Relaxed surfaces of Ga3Cu5 (Pmm2)

Miller indices refer to the conventional cell with roughly a = 5.5 Å, b = 4.2 Å, c = 4.5 Å. A slab's termination, or an adsorbate's site, needn't be the most stable one. Unless it was free, the lattice is the bulk crystal's, which may come from another functional.

A (001) slab (15 Cu and 9 Ga atoms), relaxed in PBEsol with the first 8 atoms held:
24
Lattice="4.1635 0 0 0 5.3519 0 0 0 26.1188" pbc="T T F"
Cu 2.082 1.367 11.579
Cu 2.082 3.985 11.579
Ga 0 0 12.19
Cu 0 2.676 12.278
Ga 2.082 2.676 13.823
Ga 2.082 0 13.917
Cu 0 1.376 14.54
Cu 0 3.976 14.54
Ga 0 0 7.334
Cu 2.082 1.344 7.262
Cu 2.082 4.008 7.262
Cu 0 2.676 7.752
Ga 2.082 0 9.421
Ga 2.082 2.676 9.357
Cu 0 1.349 10.015
Cu 0 4.003 10.015
Cu 2.082 1.353 16.121
Cu 2.082 3.999 16.121
Ga 0 0 16.659
Cu 0 2.676 16.715
Ga 2.082 2.676 18.4
Ga 2.082 0 18.823
Cu 0 1.333 18.817
Cu 0 4.019 18.817

A (001) slab (15 Cu and 9 Ga atoms), relaxed in PBEsol with the first 8 atoms held:
24
Lattice="4.1635 0 0 0 5.3519 0 0 0 26.1226" pbc="T T F"
Ga 2.082 2.676 11.579
Ga 2.082 0 11.673
Cu 0 1.376 12.296
Cu 0 3.976 12.296
Cu 2.082 1.367 13.845
Cu 2.082 3.985 13.845
Ga 0 0 14.456
Cu 0 2.676 14.543
Ga 2.082 0 7.171
Ga 2.082 2.676 7.225
Cu 0 1.354 7.689
Cu 0 3.998 7.689
Cu 2.082 1.344 9.432
Cu 2.082 4.008 9.432
Ga 0 0 9.874
Cu 0 2.676 9.97
Ga 2.082 2.676 16.12
Ga 2.082 0 16.239
Cu 0 1.356 16.724
Cu 0 3.996 16.724
Cu 2.082 1.352 18.409
Cu 2.082 4 18.409
Cu 0 2.676 18.845
Ga 0 0 18.931

A (010) slab (15 Cu and 9 Ga atoms), relaxed in PBEsol with the first 8 atoms held:
24
Lattice="4.5092 0 0 0 5.3519 0 0 0 24.5486" pbc="T T F"
Ga 1.412 0 11.233
Cu 3.762 1.376 11.233
Cu 1.5 2.676 11.233
Cu 3.762 3.976 11.233
Ga 3.139 0 13.315
Cu 0.801 1.367 13.315
Ga 3.045 2.676 13.315
Cu 0.801 3.985 13.315
Ga 1.486 0 6.844
Cu 3.77 1.339 7.076
Cu 1.496 2.676 7.104
Cu 3.77 4.013 7.076
Ga 3.088 0 9.122
Ga 3.058 2.676 9.123
Cu 0.805 1.336 9.153
Cu 0.805 4.016 9.153
Ga 1.454 0 15.445
Cu 3.758 1.363 15.39
Cu 1.5 2.676 15.411
Cu 3.758 3.989 15.39
Cu 0.766 1.352 17.491
Ga 3.012 2.676 17.548
Cu 0.766 4 17.491
Ga 3.056 0 17.721

A (201) slab (25 Cu and 15 Ga atoms), relaxed in PBEsol with the first 16 atoms held:
40
Lattice="4.1635 0 0 0 10.4869 0 0 0 24.226" pbc="T T F"
Ga 2.082 1.253 10.204
Cu 2.082 3.869 10.235
Cu 2.082 9.142 10.185
Ga 2.082 6.577 10.252
Cu 0 1.206 11.688
Cu 0 3.802 11.717
Ga 0 8.97 11.672
Cu 0 6.41 11.754
Cu 2.082 2.533 12.486
Ga 2.082 5.131 12.506
Cu 2.082 7.747 12.536
Ga 2.082 10.455 12.553
Ga 0 2.361 13.974
Cu 0 5.084 13.989
Cu 0 7.68 14.018
Cu 0 10.288 14.055
Ga 0 1.144 7.277
Cu 0 3.879 7.332
Cu 0 6.486 7.389
Cu 0 9.1 7.403
Ga 2.082 2.685 7.633
Ga 2.082 7.829 7.562
Cu 2.082 5.209 7.935
Cu 2.082 10.404 7.933
Ga 0 5.075 9.459
Cu 0 7.794 9.512
Cu 0 10.4 9.515
Cu 0 2.519 9.572
Cu 2.082 6.416 14.712
Cu 2.082 1.163 14.755
Ga 2.082 8.972 14.798
Ga 2.082 3.833 14.864
Cu 0 1.116 16.293
Cu 0 8.969 16.316
Cu 0 3.71 16.417
Ga 0 6.288 16.379
Cu 2.082 10.301 16.888
Cu 2.082 5.09 16.972
Ga 2.082 2.346 17.14
Ga 2.082 7.754 17.271

A (100) slab (30 Cu and 18 Ga atoms), relaxed in PBEsol:
48
Lattice="4.1635 0 0 0 9.0184 0 0 0 30.1958" pbc="T T F"
Ga 2.082 3.173 7.072
Ga 0 1.571 7.296
Cu 2.082 0.801 8.481
Cu 0 3.866 8.487
Cu 2.082 5.211 8.545
Cu 0 8.42 8.566
Ga 2.082 7.52 9.452
Cu 0 6.068 9.724
Ga 2.082 3.034 9.774
Cu 0 1.558 9.868
Cu 2.082 0.764 11.103
Cu 0 3.821 11.08
Cu 2.082 5.334 11.076
Cu 0 8.27 11.058
Ga 2.082 7.605 12.316
Ga 2.082 3.107 12.422
Ga 0 1.396 12.469
Ga 0 5.916 12.456
Cu 2.082 0.734 13.798
Cu 0 3.71 13.815
Cu 2.082 5.237 13.803
Cu 0 8.221 13.783
Cu 0 1.448 15.112
Ga 2.082 2.978 15.145
Cu 0 5.957 15.084
Ga 2.082 7.487 15.051
Cu 2.082 0.728 16.392
Cu 0 3.712 16.412
Cu 2.082 5.243 16.398
Cu 0 8.219 16.381
Ga 0 1.406 17.74
Ga 0 5.905 17.727
Ga 2.082 7.616 17.774
Ga 2.082 3.096 17.88
Cu 2.082 0.825 19.12
Cu 0 3.761 19.138
Cu 2.082 5.274 19.093
Cu 0 8.33 19.116
Cu 0 6.068 20.328
Ga 2.082 7.543 20.422
Cu 0 1.559 20.472
Ga 2.082 3.011 20.744
Cu 0 3.911 21.63
Cu 2.082 0.702 21.651
Cu 2.082 5.31 21.715
Cu 0 8.375 21.708
Ga 0 6.08 22.899
Ga 2.082 7.682 23.124
